Relaxed structures from a DFT study of an adatom of N on free-standing monolayer h-BN

They can include metastable forms and reference structures, such as a clean host or a free molecule. Learned potentials proposed many of the starting structures, and made any amorphous part.

A slab (B81N82, charge +2, net moment 1 μB), relaxed in r2SCAN+rVV10:
163
Lattice="22.4948 0 0 -11.2474 19.4811 0 0 0 16" pbc="T T F"
B 7.508 0.003 7.047
B 10 0.001 7.016
B 12.497 0.001 7.007
B 14.994 0.001 7.015
B 17.487 0.003 7.046
N 7.501 1.444 7.039
N 10 1.443 7.011
N 12.497 1.443 7.003
N 14.995 1.443 7.01
N 17.493 1.444 7.037
B 8.753 2.168 7.02
B 11.25 2.165 7.004
B 13.745 2.165 7.003
B 16.242 2.168 7.018
N 6.252 3.609 7.04
N 8.75 3.608 7.013
N 11.248 3.608 7
N 13.746 3.608 6.999
N 16.245 3.608 7.01
N 18.743 3.609 7.038
B 7.504 4.331 7.02
B 9.999 4.329 7.003
B 12.497 4.331 6.997
B 14.996 4.33 7.002
B 17.491 4.331 7.018
B 19.988 4.335 7.049
N -2.501 5.773 7.032
N 5.001 5.773 7.034
N 7.5 5.773 7.013
N 9.999 5.772 7
N 12.497 5.772 6.996
N 14.996 5.772 6.998
N 17.495 5.773 7.01
B -3.751 6.495 7.016
B -1.252 6.494 7.037
B 1.25 6.495 7.05
B 3.752 6.495 7.038
B 6.251 6.495 7.018
B 8.75 6.495 7.004
B 11.249 6.493 6.997
B 13.746 6.492 6.996
B 16.245 6.495 7.002
N -3.749 7.937 7.01
N -1.25 7.936 7.023
N 1.25 7.935 7.031
N 3.749 7.936 7.024
N 6.249 7.937 7.012
N 8.748 7.936 7.003
N 11.248 7.936 6.997
N 13.747 7.936 6.997
N 16.246 7.936 7.001
B -5 8.657 7.005
B -2.5 8.659 7.014
B 0.001 8.658 7.022
B 2.499 8.657 7.023
B 4.999 8.659 7.015
B 7.5 8.657 7.007
B 9.997 8.656 7.001
B 12.497 8.656 6.999
B 14.998 8.656 7
N -4.999 10.1 7.008
N -2.499 10.101 7.011
N 0 10.101 7.014
N 2.5 10.101 7.014
N 4.999 10.101 7.011
N 7.498 10.1 7.009
N 9.998 10.099 7.007
N 12.497 10.099 7.006
N 14.997 10.099 7.006
B -6.248 10.82 7.012
B -3.748 10.821 7.011
B -1.25 10.822 7.012
B 1.25 10.824 7.013
B 3.75 10.822 7.012
B 6.248 10.821 7.012
B 8.748 10.82 7.013
B 11.248 10.817 7.013
B 13.746 10.817 7.013
N -6.248 12.264 7.026
N -3.749 12.266 7.018
N -1.25 12.266 7.012
N 1.25 12.266 7.01
N 3.75 12.266 7.012
N 6.249 12.266 7.019
N 8.748 12.264 7.026
N 11.248 12.262 7.031
N 13.747 12.262 7.031
B -4.999 12.984 7.031
B -2.499 12.988 7.018
B 0.001 12.987 7.011
B 2.499 12.987 7.011
B 4.999 12.988 7.019
B 7.499 12.984 7.031
B 9.996 12.977 7.042
B 12.497 12.974 7.048
B 14.999 12.977 7.042
N -2.501 14.431 7.026
N 0 14.43 7.012
N 2.5 14.43 7.012
N 5 14.431 7.026
B -3.747 15.151 7.044
B -1.25 15.151 7.019
B 1.25 15.153 7.011
B 3.75 15.151 7.019
B 6.247 15.151 7.044
N -1.25 16.595 7.02
N 1.25 16.595 7.011
N 3.75 16.595 7.02
B -2.497 17.318 7.034
B 0.002 17.316 7.013
B 2.498 17.316 7.013
B 4.997 17.318 7.033
N -2.498 18.76 7.03
N 0.001 18.759 7.01
N 2.499 18.759 7.01
N 4.997 18.76 7.029
B 5.022 0.009 7.117
B 19.973 0.009 7.116
N 5.003 1.445 7.096
N 19.992 1.445 7.094
B 3.769 2.18 7.119
B 6.26 2.171 7.056
B 18.735 2.171 7.054
B 21.226 2.18 7.119
N -1.253 3.61 7.082
N 1.25 3.604 7.126
N 3.753 3.61 7.083
B -0.004 4.334 7.09
B 2.504 4.334 7.091
B 5.006 4.335 7.051
N 0 5.77 7.058
N 2.5 5.77 7.059
N -7.497 14.426 7.074
N -5 14.431 7.051
N 7.5 14.431 7.051
N 9.997 14.426 7.074
N 12.497 14.425 7.087
B -6.246 15.146 7.082
B 8.746 15.146 7.082
B 11.244 15.127 7.111
B 13.751 15.127 7.111
N -6.251 16.596 7.119
N -3.75 16.596 7.053
N 6.25 16.596 7.052
N 8.751 16.596 7.119
B -4.992 17.317 7.085
B 7.492 17.317 7.084
N -4.995 18.761 7.079
N 7.495 18.761 7.078
N -0.005 1.447 7.199
N 2.505 1.447 7.2
B 1.25 2.18 7.187
N -8.746 16.588 7.192
N 11.246 16.588 7.193
B -7.484 17.308 7.181
B 9.984 17.308 7.181
N -7.492 18.761 7.196
N 9.991 18.761 7.196
B 2.577 0.044 7.28
B 22.418 0.044 7.28
B 12.498 17.227 7.275
N -9.997 18.758 7.588
N -9.997 18.753 9.004

A slab (B81N82, charge +1, net moment 2 μB), relaxed in r2SCAN+rVV10:
163
Lattice="22.4948 0 0 -11.2474 19.4811 0 0 0 16" pbc="T T F"
B 7.507 0.003 6.997
B 9.999 0.002 6.98
B 12.491 0.002 7.002
N 5.011 1.448 7.036
N 7.505 1.446 6.969
N 10.001 1.445 6.969
N 12.499 1.444 7.009
B 6.262 2.171 6.981
B 8.755 2.169 6.96
B 11.249 2.168 6.988
N 3.759 3.615 7.035
N 6.256 3.612 6.96
N 8.754 3.611 6.953
N 11.252 3.61 6.994
B 5.011 4.337 6.981
B 7.507 4.334 6.951
B 10.003 4.332 6.975
B 12.499 4.332 7.032
N 2.505 5.777 7.042
N 5.004 5.776 6.967
N 7.504 5.776 6.952
N 10.002 5.775 6.987
N 12.501 5.774 7.044
B 3.756 6.499 6.995
B 6.256 6.497 6.958
B 8.754 6.496 6.974
B 11.251 6.496 7.023
N 3.751 7.938 6.99
N 6.252 7.939 6.966
N 8.752 7.939 6.993
N 11.25 7.939 7.044
B 2.5 8.657 7.016
B 5.001 8.658 6.977
B 7.502 8.658 6.986
B 10.001 8.658 7.031
N 2.497 10.098 7.009
N 4.998 10.1 6.984
N 7.5 10.102 7.007
B 1.247 10.819 7.028
B 3.747 10.818 6.994
B 6.248 10.816 6.999
N 1.246 12.263 7.018
N 3.746 12.262 6.996
N 6.246 12.261 7.015
B -0.004 12.985 7.031
B 2.494 12.983 7.003
B 4.993 12.979 7.007
N -0.004 14.429 7.019
N 2.495 14.428 7.001
N 4.994 14.426 7.021
B 1.243 15.15 7.004
B 3.74 15.147 7.012
B -1.254 15.151 7.029
N -1.253 16.594 7.011
N 1.245 16.594 6.997
N 3.743 16.593 7.021
B -2.501 17.317 7.018
B -0.005 17.317 6.997
B 2.489 17.316 7.008
N -4.991 18.761 7.044
N -2.497 18.76 6.993
N -0.001 18.76 6.987
N 2.494 18.759 7.017
B 5.02 0.007 7.081
B 14.981 0.003 7.064
N 14.997 1.443 7.09
B 3.774 2.179 7.094
B 13.744 2.168 7.052
N 13.75 3.608 7.064
B 2.516 4.344 7.08
B 14.996 4.331 7.114
N 14.999 5.771 7.111
B 1.253 6.494 7.086
B 13.748 6.495 7.08
B 16.247 6.492 7.141
N -3.749 7.93 7.15
N -1.25 7.93 7.126
N 1.249 7.933 7.057
N 13.749 7.938 7.091
N 16.247 7.934 7.13
B -4.999 8.656 7.136
B -2.501 8.655 7.127
B -0.001 8.656 7.08
B 12.499 8.659 7.08
B 14.997 8.658 7.116
N -5.001 10.1 7.127
N -2.502 10.098 7.101
N -0.003 10.097 7.058
N 10 10.103 7.064
N 12.498 10.104 7.111
N 14.995 10.103 7.13
B -6.25 10.823 7.136
B -3.751 10.821 7.11
B -1.253 10.82 7.072
B 8.75 10.819 7.05
B 11.249 10.821 7.113
B 13.746 10.824 7.141
N -3.754 12.265 7.102
N -1.254 12.263 7.057
N 8.749 12.266 7.089
B -5.002 12.987 7.128
B -2.503 12.986 7.073
B 7.493 12.972 7.064
N -5.005 14.433 7.127
N -2.504 14.43 7.059
N 7.489 14.418 7.1
B 6.237 15.137 7.076
B -3.752 15.152 7.082
N -3.752 16.596 7.058
N 6.236 16.588 7.125
B -4.997 17.319 7.087
B 4.98 17.314 7.077
N 4.984 18.758 7.1
B 17.456 0.003 7.222
B 16.239 2.168 7.173
N 1.265 3.623 7.193
N 16.249 3.605 7.173
B 17.495 4.326 7.223
N -2.496 5.761 7.228
N 0.002 5.766 7.168
N 17.499 5.765 7.185
B -3.748 6.49 7.188
B -1.249 6.491 7.177
N -6.254 12.269 7.151
N 11.247 12.269 7.173
N 13.742 12.272 7.186
B -7.501 12.99 7.189
B 9.997 12.98 7.172
B 12.495 12.988 7.223
N -7.506 14.438 7.228
B 8.731 15.115 7.222
B -6.25 15.154 7.178
N -6.253 16.599 7.169
N -7.477 18.765 7.194
B 2.56 0.019 7.335
N 17.496 1.439 7.268
N 2.525 1.458 7.25
B 1.297 2.207 7.335
N 18.75 3.597 7.32
B -2.497 4.326 7.316
B 0.008 4.333 7.253
N 9.994 14.432 7.268
N 12.49 14.439 7.32
B -8.75 15.155 7.316
N 8.716 16.564 7.346
B -7.491 17.322 7.254
B 7.46 17.295 7.28
N 7.456 18.748 7.346
B 18.739 2.164 7.393
N -1.242 3.594 7.386
B 11.244 15.146 7.393
N -8.756 16.608 7.386
N 19.996 1.426 7.611
N 0.06 1.498 7.64
B -1.233 2.173 7.58
N 11.233 16.604 7.612
B -9.982 17.326 7.58
N -9.92 18.783 7.64
B 19.861 0.007 7.664
B 9.937 17.196 7.664
B 0.294 0.17 8.046
N 9.737 18.609 8.136
N 10.563 19.086 9.049

A slab (B81N82, net moment 1 μB), relaxed in r2SCAN+rVV10:
163
Lattice="22.4948 0 0 -11.2474 19.4811 0 0 0 16" pbc="T T F"
B 9.997 0 7.023
B 12.495 0.001 7.039
N 7.499 1.443 7.05
N 9.998 1.443 7.028
N 12.497 1.444 7.05
B 8.747 2.165 7.036
B 11.247 2.165 7.04
N 8.748 3.608 7.036
N 11.248 3.608 7.047
B 7.498 4.329 7.043
B 9.997 4.329 7.041
N 4.999 5.773 7.049
N 7.499 5.772 7.036
N 9.998 5.772 7.046
B 6.248 6.493 7.035
B 8.748 6.493 7.041
N 1.25 7.937 7.047
N 3.75 7.937 7.027
N 6.249 7.937 7.028
N 8.749 7.937 7.046
B 0 8.658 7.049
B 2.5 8.658 7.027
B 4.999 8.657 7.023
B 7.498 8.657 7.039
N 0 10.101 7.025
N 2.5 10.102 7.011
N 4.999 10.101 7.019
N 7.499 10.101 7.049
B -1.25 10.823 7.031
B 1.25 10.822 7.011
B 3.749 10.822 7.013
B 6.248 10.82 7.039
N -1.249 12.266 7.017
N 1.25 12.266 7.003
N 3.75 12.266 7.015
B -2.499 12.987 7.03
B 0 12.987 7.006
B 2.499 12.987 7.009
B 4.999 12.986 7.04
N -2.499 14.43 7.025
N 0.001 14.431 7.003
N 2.5 14.431 7.014
B -3.749 15.152 7.049
B -1.25 15.152 7.011
B 1.249 15.152 7.009
B 3.748 15.151 7.042
N -3.748 16.595 7.047
N -1.249 16.595 7.011
N 1.25 16.595 7.015
B -2.5 17.317 7.027
B -0.001 17.317 7.013
B 2.498 17.317 7.04
N -2.499 18.759 7.028
N 0 18.76 7.02
B 5.002 0 7.136
B 7.499 0 7.052
B 14.991 0.002 7.095
N 5.002 1.444 7.131
N 14.996 1.444 7.109
B 6.248 2.164 7.079
B 13.745 2.166 7.081
N 3.751 3.609 7.13
N 6.249 3.608 7.064
N 13.747 3.608 7.088
B 2.502 4.331 7.135
B 4.999 4.329 7.079
B 12.496 4.33 7.068
B 14.996 4.33 7.116
N 0 5.774 7.128
N 2.501 5.774 7.083
N 12.497 5.772 7.074
N 14.997 5.772 7.11
N 17.496 5.772 7.142
B -3.748 6.493 7.132
B -1.248 6.494 7.12
B 1.25 6.494 7.085
B 3.75 6.494 7.051
B 11.247 6.493 7.063
B 13.747 6.494 7.093
B 16.247 6.494 7.119
N -3.749 7.936 7.099
N -1.25 7.937 7.077
N 11.248 7.937 7.074
N 13.747 7.937 7.096
N 16.247 7.937 7.105
B -4.998 8.658 7.096
B -2.499 8.658 7.076
B 9.998 8.657 7.068
B 12.497 8.658 7.092
B 14.997 8.658 7.102
N -4.999 10.101 7.083
N -2.499 10.101 7.053
N 9.998 10.101 7.087
N 12.497 10.101 7.109
N 14.997 10.101 7.105
B -6.248 10.823 7.096
B -3.749 10.823 7.062
B 8.748 10.82 7.08
B 11.248 10.821 7.116
B 13.747 10.823 7.118
N -6.249 12.266 7.099
N -3.749 12.266 7.053
N 6.248 12.264 7.053
N 8.748 12.264 7.108
N 13.747 12.266 7.142
B -7.498 12.988 7.132
B -4.999 12.988 7.076
B 7.497 12.981 7.094
N -4.999 14.43 7.077
N 4.999 14.43 7.057
N 7.496 14.425 7.126
B 6.247 15.148 7.108
B -6.248 15.153 7.12
N -6.247 16.594 7.129
N 3.749 16.595 7.058
N 6.248 16.594 7.144
B -4.998 17.317 7.085
B 4.995 17.317 7.109
N -4.996 18.759 7.083
N 2.498 18.76 7.054
N 4.994 18.76 7.127
B 17.481 0.005 7.199
N 17.494 1.444 7.219
B 3.749 2.165 7.184
B 16.243 2.167 7.16
N 1.253 3.615 7.2
N 16.246 3.608 7.154
N 18.745 3.608 7.231
B -2.496 4.33 7.216
B 0.003 4.331 7.197
B 17.496 4.33 7.175
N -2.499 5.772 7.153
N 11.248 12.265 7.153
B 9.999 12.983 7.159
B 12.498 12.987 7.175
N -7.498 14.431 7.153
N 9.998 14.428 7.219
N 12.497 14.43 7.231
B 8.744 15.136 7.199
B -8.746 15.154 7.216
B -7.495 17.318 7.197
B 7.49 17.312 7.231
N -7.49 18.759 7.201
B 2.51 -0.001 7.318
N 2.508 1.448 7.295
B 1.254 2.174 7.317
B 18.743 2.169 7.286
N -1.249 3.61 7.258
B 11.25 15.147 7.286
N -8.746 16.594 7.258
N 8.741 16.583 7.264
N 7.484 18.759 7.264
B 19.941 0.018 7.426
N 19.992 1.443 7.405
B -1.231 2.171 7.388
N 11.246 16.591 7.405
B -9.983 17.329 7.389
B 9.986 17.26 7.426
N 0.012 1.475 7.459
N -9.964 18.754 7.459
N 9.946 18.73 7.619
B 0.065 0.037 7.797
N 10.521 19.062 8.997

A slab (B81N82, charge +1, net moment 2 μB), relaxed in HSE06:
163
Lattice="22.4557 0 0 -11.2278 19.4472 0 0 0 16" pbc="T T F"
B 9.981 0.002 6.942
N 7.492 1.443 6.944
N 9.984 1.443 6.932
B 8.74 2.165 6.927
N 6.245 3.606 6.939
N 8.739 3.605 6.921
B 7.494 4.327 6.922
B 9.986 4.325 6.944
N 4.996 5.766 6.944
N 7.491 5.766 6.922
B 6.245 6.486 6.928
B 8.739 6.485 6.944
N 6.242 7.925 6.932
B 4.993 8.643 6.943
N 4.99 10.082 6.947
N -0.001 18.727 6.946
B 7.494 0.003 6.976
B 12.47 0.003 6.968
N 5.002 1.446 7.039
N 12.478 1.442 6.979
B 6.251 2.168 6.966
B 11.23 2.164 6.955
B 13.721 2.164 7.037
N 3.753 3.609 7.04
N 11.233 3.604 6.965
B 5.003 4.33 6.967
B 12.478 4.325 7.015
N 2.501 5.768 7.04
N 9.986 5.765 6.958
N 12.479 5.764 7.033
B 3.75 6.488 6.976
B 11.232 6.485 7.005
N 1.247 7.919 7.048
N 3.744 7.924 6.961
N 8.738 7.926 6.965
N 11.232 7.926 7.033
B 2.495 8.641 6.991
B 7.49 8.643 6.955
B 9.984 8.644 7.015
N -0.003 10.079 7.044
N 2.493 10.081 6.975
N 7.488 10.085 6.979
B 1.244 10.8 6.998
B 3.74 10.799 6.956
B 6.237 10.798 6.968
B 8.735 10.801 7.037
N -1.252 12.242 7.041
N 1.244 12.241 6.98
N 3.739 12.241 6.956
N 6.235 12.239 6.991
B -0.005 12.962 6.999
B 2.49 12.96 6.963
B 4.985 12.956 6.978
N -2.5 14.405 7.044
N -0.005 14.403 6.98
N 2.491 14.403 6.961
N 4.985 14.401 7.002
B -1.252 15.124 6.998
B 1.241 15.123 6.963
B 3.734 15.12 6.985
N -3.746 16.567 7.047
N -1.251 16.566 6.974
N 1.243 16.565 6.956
N 3.736 16.564 7.002
B -2.497 17.287 6.991
B -0.005 17.286 6.955
B 2.485 17.286 6.978
N -4.983 18.729 7.039
N -2.493 18.728 6.961
N 2.489 18.727 6.991
B 5.013 0.008 7.091
B 14.954 0.003 7.057
N 14.972 1.441 7.088
B 3.769 2.176 7.111
N 13.727 3.602 7.056
B 2.513 4.337 7.092
B 14.97 4.323 7.123
N 14.973 5.761 7.128
B 1.251 6.483 7.09
B 13.725 6.484 7.087
N -1.248 7.916 7.142
N 13.725 7.924 7.106
B -2.496 8.64 7.147
B -0.001 8.64 7.078
B 12.477 8.644 7.087
B 14.971 8.643 7.142
N -2.497 10.08 7.113
N 9.983 10.086 7.056
N 12.476 10.087 7.127
B -3.745 10.803 7.128
B -1.251 10.801 7.067
B 11.229 10.803 7.123
N -3.747 12.244 7.113
N 8.734 12.245 7.088
B 7.48 12.949 7.057
B -4.993 12.965 7.147
B -2.499 12.963 7.067
N -4.996 14.408 7.142
N 7.476 14.392 7.109
B -3.746 15.126 7.078
B 6.225 15.11 7.08
N 6.224 16.558 7.143
B -4.988 17.289 7.09
B 4.97 17.283 7.08
N 4.974 18.725 7.109
B 16.211 2.164 7.188
N 1.265 3.619 7.229
N 16.22 3.599 7.193
N 0.002 5.756 7.192
N 17.469 5.755 7.22
B -3.741 6.478 7.223
B -1.246 6.48 7.203
B 16.219 6.481 7.169
N -3.742 7.917 7.181
N 16.219 7.921 7.161
B -4.99 8.641 7.166
N -4.992 10.083 7.155
N 14.969 10.086 7.161
B -6.239 10.805 7.166
B 13.722 10.805 7.168
N -6.243 12.248 7.18
N 11.227 12.248 7.193
N 13.718 12.251 7.219
B -7.488 12.968 7.223
B 9.98 12.957 7.188
B -6.239 15.128 7.203
N -6.242 16.571 7.191
N -7.461 18.733 7.227
B 17.421 0.003 7.25
N 17.465 1.437 7.296
N 2.525 1.457 7.292
B 0.01 4.326 7.29
B 17.465 4.319 7.255
N -2.491 5.751 7.264
B 12.473 12.965 7.255
N -7.493 14.414 7.263
N 9.977 14.406 7.296
B 8.714 15.086 7.25
B -7.476 17.292 7.289
B 7.443 17.262 7.32
B 2.562 0.022 7.385
B 1.301 2.207 7.386
B 18.705 2.161 7.431
N -1.238 3.587 7.434
N 18.718 3.59 7.359
B -2.492 4.318 7.357
N 12.468 14.415 7.359
B -8.734 15.13 7.356
B 11.224 15.118 7.43
N 8.697 16.53 7.394
N -8.74 16.581 7.433
N 7.436 18.714 7.395
B -1.228 2.171 7.637
B -9.961 17.298 7.635
B 19.813 0.01 7.714
N 19.962 1.422 7.658
N 0.068 1.503 7.715
N 11.213 16.576 7.657
B 9.915 17.153 7.714
N -9.892 18.754 7.713
B 0.311 0.179 8.115
N 9.707 18.569 8.197
N 10.528 19.042 9.079

A slab (B81N82, charge +1), relaxed in HSE06:
163
Lattice="22.4557 0 0 -11.2278 19.4472 0 0 0 16" pbc="T T F"
N 6.245 3.605 6.949
N 8.739 3.604 6.949
B 7.494 4.326 6.942
N 7.491 5.766 6.942
B 6.245 6.486 6.942
N 6.242 7.925 6.946
B 7.494 0.003 6.997
B 9.981 0.002 6.973
B 12.469 0.003 6.993
N 5.002 1.445 7.038
N 7.492 1.443 6.963
N 9.984 1.442 6.964
N 12.477 1.442 7.008
B 6.251 2.167 6.975
B 8.74 2.165 6.954
B 11.23 2.164 6.988
N 3.753 3.609 7.032
N 11.232 3.604 7.002
B 5.003 4.33 6.969
B 9.986 4.325 6.979
N 2.5 5.768 7.039
N 4.996 5.766 6.95
N 9.985 5.765 6.995
B 3.75 6.488 6.981
B 8.739 6.485 6.973
B 11.231 6.484 7.047
N 3.744 7.924 6.97
N 8.737 7.925 6.991
B 2.495 8.642 7.004
B 4.993 8.643 6.954
B 7.49 8.643 6.972
B 9.984 8.643 7.045
N 2.493 10.081 6.992
N 4.99 10.082 6.956
N 7.488 10.084 6.99
B 1.244 10.801 7.023
B 3.74 10.799 6.968
B 6.237 10.797 6.974
B 8.735 10.8 7.048
N 1.244 12.242 7.008
N 3.74 12.241 6.966
N 6.235 12.239 6.989
B 7.48 12.948 7.05
B -0.004 12.962 7.034
B 2.49 12.96 6.981
B 4.985 12.956 6.978
N -0.004 14.404 7.015
N 2.491 14.403 6.977
N 4.985 14.401 6.995
B -1.252 15.124 7.035
B 1.241 15.123 6.987
B 3.734 15.12 6.987
N -1.251 16.566 7.01
N 1.243 16.565 6.98
N 3.736 16.564 7.001
B -2.496 17.287 7.023
B -0.005 17.287 6.986
B 2.485 17.286 6.99
N -2.493 18.727 6.99
N -0.001 18.727 6.977
N 2.489 18.727 7.004
B 5.012 0.007 7.092
B 14.954 0.004 7.062
N 14.971 1.442 7.099
B 3.768 2.175 7.1
B 13.72 2.165 7.062
N 13.726 3.603 7.089
B 2.512 4.337 7.083
B 12.477 4.325 7.054
N 12.479 5.764 7.077
B 1.251 6.483 7.095
B 13.724 6.484 7.133
N 1.247 7.92 7.061
N 11.231 7.925 7.073
B -0.001 8.641 7.101
B 12.477 8.643 7.13
N -0.002 10.08 7.074
N 9.983 10.086 7.078
B -1.25 10.802 7.106
B 11.229 10.802 7.147
N -1.251 12.242 7.083
N 8.734 12.244 7.087
B -2.498 12.964 7.111
N -2.5 14.405 7.086
N 7.476 14.392 7.091
B -3.745 15.126 7.115
B 6.225 15.11 7.063
N -3.746 16.567 7.078
N 6.225 16.559 7.12
B -4.988 17.289 7.11
B 4.97 17.284 7.067
N -4.983 18.729 7.053
N 4.975 18.725 7.099
B 17.422 0.004 7.233
B 16.211 2.165 7.194
N 1.264 3.618 7.211
N 16.22 3.599 7.211
B 14.969 4.324 7.154
N 0.002 5.757 7.193
N 14.973 5.761 7.168
N 17.468 5.756 7.248
B -3.742 6.479 7.25
B -1.246 6.481 7.216
B 16.218 6.481 7.209
N -3.742 7.917 7.22
N -1.248 7.917 7.167
N 13.724 7.924 7.155
N 16.219 7.921 7.21
B -4.99 8.642 7.214
B -2.496 8.641 7.184
B 14.971 8.643 7.192
N -4.992 10.083 7.206
N -2.497 10.081 7.157
N 12.476 10.086 7.165
N 14.969 10.085 7.21
B -6.239 10.805 7.216
B -3.744 10.803 7.177
B 13.722 10.805 7.208
N -6.242 12.248 7.224
N -3.746 12.245 7.162
N 11.227 12.247 7.205
N 13.719 12.25 7.249
B -4.992 12.965 7.191
B 9.98 12.956 7.186
N -4.995 14.408 7.179
B -6.238 15.128 7.227
B 8.714 15.085 7.228
N -6.241 16.571 7.205
N -7.463 18.732 7.218
N 17.465 1.437 7.286
N 2.522 1.456 7.27
B 0.01 4.327 7.279
B 17.464 4.32 7.27
N -2.491 5.752 7.276
B -7.488 12.967 7.254
B 12.473 12.964 7.269
N -7.493 14.414 7.283
N 9.977 14.406 7.281
B -7.477 17.292 7.287
B 7.444 17.263 7.29
B 2.559 0.022 7.364
B 1.298 2.206 7.361
B 18.705 2.161 7.417
N -1.238 3.588 7.419
N 18.718 3.591 7.357
B -2.492 4.319 7.355
N 12.468 14.414 7.358
B -8.734 15.129 7.36
B 11.224 15.118 7.416
N 8.698 16.531 7.362
N -8.741 16.581 7.424
N 7.439 18.714 7.363
N 19.962 1.423 7.629
B -1.228 2.171 7.611
N 11.213 16.576 7.63
B -9.963 17.298 7.613
B 19.817 0.012 7.677
N 0.065 1.5 7.682
B 9.917 17.154 7.678
N -9.898 18.754 7.683
B 0.302 0.176 8.085
N 9.713 18.571 8.155
N 10.526 19.038 9.058

A slab (B81N82, charge +2, net moment 1 μB), relaxed in HSE06:
163
Lattice="22.4557 0 0 -11.2278 19.4472 0 0 0 16" pbc="T T F"
N 6.246 3.606 6.949
N 8.739 3.605 6.949
B 7.492 4.326 6.943
N 7.491 5.766 6.945
B 6.244 6.488 6.948
B 7.492 0.002 6.994
B 9.982 0.003 6.981
B 12.471 0.001 7.007
N 5.003 1.446 7.032
N 7.493 1.443 6.963
N 9.985 1.442 6.968
N 12.477 1.442 7.013
B 6.25 2.168 6.973
B 8.741 2.163 6.956
B 11.23 2.162 6.988
N 3.754 3.61 7.029
N 11.233 3.604 6.993
B 5.003 4.328 6.97
B 9.986 4.327 6.971
B 12.48 4.323 7.033
N 2.501 5.768 7.036
N 4.996 5.768 6.956
N 9.986 5.765 6.981
N 12.48 5.764 7.043
B 3.748 6.487 6.986
B 8.74 6.485 6.967
B 11.231 6.484 7.019
N 3.744 7.925 6.982
N 6.241 7.926 6.958
N 8.737 7.926 6.986
N 11.232 7.926 7.04
B 2.494 8.643 7.013
B 4.993 8.643 6.97
B 7.487 8.644 6.979
B 9.985 8.647 7.026
N 2.492 10.081 7.008
N 4.989 10.082 6.981
N 7.487 10.084 7.002
B 1.245 10.799 7.032
B 3.738 10.8 6.993
B 6.237 10.8 6.997
B 8.736 10.802 7.049
N 1.243 12.241 7.024
N 3.738 12.241 6.999
N 6.234 12.239 7.017
B -0.006 12.961 7.041
B 2.49 12.962 7.009
B 4.986 12.957 7.012
N -0.005 14.403 7.028
N 2.49 14.402 7.009
N 4.983 14.399 7.032
B -1.252 15.126 7.038
B 1.243 15.122 7.012
B 3.733 15.12 7.023
N -1.251 16.565 7.017
N 1.242 16.564 7.005
N 3.734 16.563 7.036
B -2.496 17.285 7.022
B -0.006 17.285 7.002
B 2.486 17.286 7.019
N -4.982 18.728 7.042
N -2.492 18.727 6.992
N -0.002 18.726 6.992
N 2.489 18.726 7.026
B 5.012 0.006 7.081
B 14.954 0.001 7.079
N 14.971 1.441 7.103
B 3.767 2.175 7.093
B 13.723 2.164 7.058
N 13.727 3.602 7.069
B 2.512 4.337 7.077
B 14.971 4.321 7.123
N 14.974 5.762 7.12
B 1.25 6.481 7.086
B 13.727 6.485 7.084
N -1.248 7.916 7.138
N 1.246 7.92 7.057
N 13.726 7.924 7.096
N 16.22 7.921 7.143
B -2.495 8.638 7.142
B -0.003 8.639 7.087
B 12.48 8.645 7.082
B 14.971 8.643 7.126
N -4.992 10.083 7.142
N -2.497 10.08 7.118
N -0.003 10.08 7.067
N 9.983 10.086 7.061
N 12.477 10.086 7.116
N 14.97 10.086 7.142
B -3.746 10.802 7.127
B -1.25 10.803 7.086
B 11.228 10.805 7.116
N -3.747 12.244 7.119
N -1.252 12.242 7.07
N 8.734 12.244 7.094
B 7.478 12.95 7.071
B -4.994 12.967 7.144
B -2.497 12.962 7.088
N -4.996 14.408 7.142
N -2.5 14.404 7.071
N 7.474 14.392 7.118
B -3.748 15.125 7.093
B 6.225 15.111 7.096
N -3.745 16.566 7.064
B -4.99 17.289 7.092
B 4.971 17.283 7.099
N 4.973 18.724 7.123
B 16.213 2.163 7.189
N 1.265 3.619 7.202
N 16.22 3.599 7.187
B 17.467 4.319 7.24
N -2.491 5.751 7.242
N 0.002 5.757 7.176
N 17.469 5.755 7.201
B -3.741 6.476 7.204
B -1.246 6.48 7.189
B 16.222 6.479 7.154
N -3.742 7.917 7.165
B -4.989 8.643 7.151
B -6.238 10.805 7.15
B 13.723 10.808 7.151
N -6.242 12.248 7.166
N 11.227 12.248 7.181
N 13.719 12.251 7.198
B -7.49 12.969 7.204
B 9.98 12.959 7.182
B 12.473 12.967 7.236
N -7.493 14.414 7.243
B -6.239 15.128 7.192
B 8.714 15.087 7.247
N -6.241 16.57 7.18
N 6.223 16.558 7.154
N -7.461 18.732 7.204
B 17.423 0.003 7.251
N 17.465 1.437 7.29
N 2.524 1.457 7.262
N 18.718 3.59 7.338
B -2.491 4.316 7.333
B 0.009 4.324 7.266
N 9.977 14.406 7.286
N 12.469 14.415 7.336
B -8.735 15.132 7.333
B -7.479 17.292 7.268
B 7.444 17.262 7.319
B 2.56 0.022 7.355
B 1.299 2.206 7.355
B 18.706 2.159 7.415
N -1.238 3.587 7.406
B 11.223 15.12 7.412
N 8.697 16.53 7.387
N -8.74 16.581 7.407
N 7.436 18.714 7.389
N 19.963 1.423 7.637
B -1.227 2.17 7.61
N 11.214 16.577 7.636
B -9.962 17.299 7.609
B 19.815 0.01 7.7
N 0.068 1.502 7.683
B 9.917 17.155 7.7
N -9.893 18.755 7.683
B 0.312 0.18 8.088
N 9.711 18.571 8.18
N 10.535 19.046 9.057
